Relaxed surfaces of RuIr3O8 (Immm)

Miller indices refer to the conventional cell with roughly a = 6.4 Å, b = 6.4 Å, c = 6.4 Å. A slab's termination, or an adsorbate's site, needn't be the most stable one. Unless it was free, the lattice is the bulk crystal's, which may come from another functional.

A (001) slab with H added as an adsorbate (HIr9O24Ru3), relaxed in RPBE with the first 22 atoms held:
37
Lattice="6.3592 0 0 0 6.4499 0 0 0 23.3694" pbc="T T F"
O 0 0 5.98
O 3.18 0 5.988
O 1.597 1.995 7.144
O 4.762 1.995 7.144
O 1.597 4.455 7.144
O 4.762 4.455 7.144
Ir 1.584 0 7.165
Ir 4.775 0 7.165
Ir 0 3.225 7.246
Ru 3.18 3.225 7.289
O 3.18 0 8.437
O 0 0 8.454
O 0 3.225 9.201
O 3.18 3.225 9.184
Ru 0 0 10.435
Ir 3.18 0 10.435
O 1.586 1.235 10.435
O 4.773 1.235 10.435
Ir 1.599 3.225 10.435
Ir 4.76 3.225 10.435
O 1.586 5.215 10.435
O 4.773 5.215 10.435
O 0 3.216 11.67
O 3.18 3.221 11.688
O 0 0.02 12.419
O 3.18 0.013 12.454
Ir 0 3.242 13.635
Ru 3.18 3.248 13.579
Ir 1.55 0.013 13.695
Ir 4.809 0.013 13.695
O 1.596 4.472 13.736
O 4.763 4.472 13.736
O 1.603 2.009 13.769
O 4.756 2.009 13.769
O 0 0.01 14.901
O 3.18 6.367 15.024
H 3.18 0.657 15.656

A (001) slab with H added as an adsorbate (HIr9O24Ru3), relaxed in RPBE with the first 22 atoms held:
37
Lattice="6.3592 0 0 0 6.4499 0 0 0 23.3694" pbc="T T F"
O 0 0 5.98
O 3.18 0 5.988
O 1.597 1.995 7.144
O 4.762 1.995 7.144
O 1.597 4.455 7.144
O 4.762 4.455 7.144
Ir 1.584 0 7.165
Ir 4.775 0 7.165
Ir 0 3.225 7.246
Ru 3.18 3.225 7.289
O 3.18 0 8.437
O 0 0 8.454
O 0 3.225 9.201
O 3.18 3.225 9.184
Ru 0 0 10.435
Ir 3.18 0 10.435
O 1.586 1.235 10.435
O 4.773 1.235 10.435
Ir 1.599 3.225 10.435
Ir 4.76 3.225 10.435
O 1.586 5.215 10.435
O 4.773 5.215 10.435
O 0 3.225 11.668
O 3.18 3.225 11.687
O 0 0 12.43
O 3.18 0 12.455
Ir 0 3.225 13.632
Ru 3.18 3.225 13.58
Ir 1.543 0 13.699
Ir 4.817 0 13.699
O 1.595 1.993 13.751
O 4.765 1.993 13.751
O 1.595 4.457 13.751
O 4.765 4.457 13.751
O 0 0 14.915
O 3.18 0 14.958
H 3.18 0 15.925

A (001) slab with N added as an adsorbate (Ir9NO24Ru3), relaxed in RPBE with the first 22 atoms held:
37
Lattice="6.3592 0 0 0 6.4499 0 0 0 23.3694" pbc="T T F"
O 0 0 5.98
O 3.18 0 5.988
O 1.597 1.995 7.144
O 4.762 1.995 7.144
O 1.597 4.455 7.144
O 4.762 4.455 7.144
Ir 1.584 0 7.165
Ir 4.775 0 7.165
Ir 0 3.225 7.246
Ru 3.18 3.225 7.289
O 3.18 0 8.437
O 0 0 8.454
O 0 3.225 9.201
O 3.18 3.225 9.184
Ru 0 0 10.435
Ir 3.18 0 10.435
O 1.586 1.235 10.435
O 4.773 1.235 10.435
Ir 1.599 3.225 10.435
Ir 4.76 3.225 10.435
O 1.586 5.215 10.435
O 4.773 5.215 10.435
O 0 3.225 11.653
O 3.18 3.225 11.669
O 0 0 12.411
O 3.18 0 12.424
Ir 0 3.225 13.578
Ir 1.59 0 13.687
Ir 4.769 0 13.687
O 1.594 1.99 13.704
O 4.765 1.99 13.704
O 1.594 4.46 13.704
O 4.765 4.46 13.704
Ru 3.18 3.225 14.102
O 0 0 14.867
O 3.18 0 14.869
N 3.18 3.225 15.717

A (001) slab with N added as an adsorbate (Ir9NO24Ru3), relaxed in RPBE with the first 22 atoms held:
37
Lattice="6.3592 0 0 0 6.4499 0 0 0 23.3694" pbc="T T F"
O 0 0 5.98
O 3.18 0 5.988
O 1.597 1.995 7.144
O 4.762 1.995 7.144
O 1.597 4.455 7.144
O 4.762 4.455 7.144
Ir 1.584 0 7.165
Ir 4.775 0 7.165
Ir 0 3.225 7.246
Ru 3.18 3.225 7.289
O 3.18 0 8.437
O 0 0 8.454
O 0 3.225 9.201
O 3.18 3.225 9.184
Ru 0 0 10.435
Ir 3.18 0 10.435
O 1.586 1.235 10.435
O 4.773 1.235 10.435
Ir 1.599 3.225 10.435
Ir 4.76 3.225 10.435
O 1.586 5.215 10.435
O 4.773 5.215 10.435
O 0 3.226 11.7
O 3.18 3.226 11.662
O 0 0.001 12.401
O 3.18 0 12.421
Ru 3.18 3.225 13.536
Ir 1.576 0 13.678
Ir 4.783 0 13.677
O 1.591 1.997 13.679
O 4.768 1.997 13.678
O 1.59 4.453 13.679
O 4.769 4.453 13.679
Ir 0 3.225 13.953
O 0 0.001 14.869
O 3.18 0 14.854
N 0 3.221 15.64
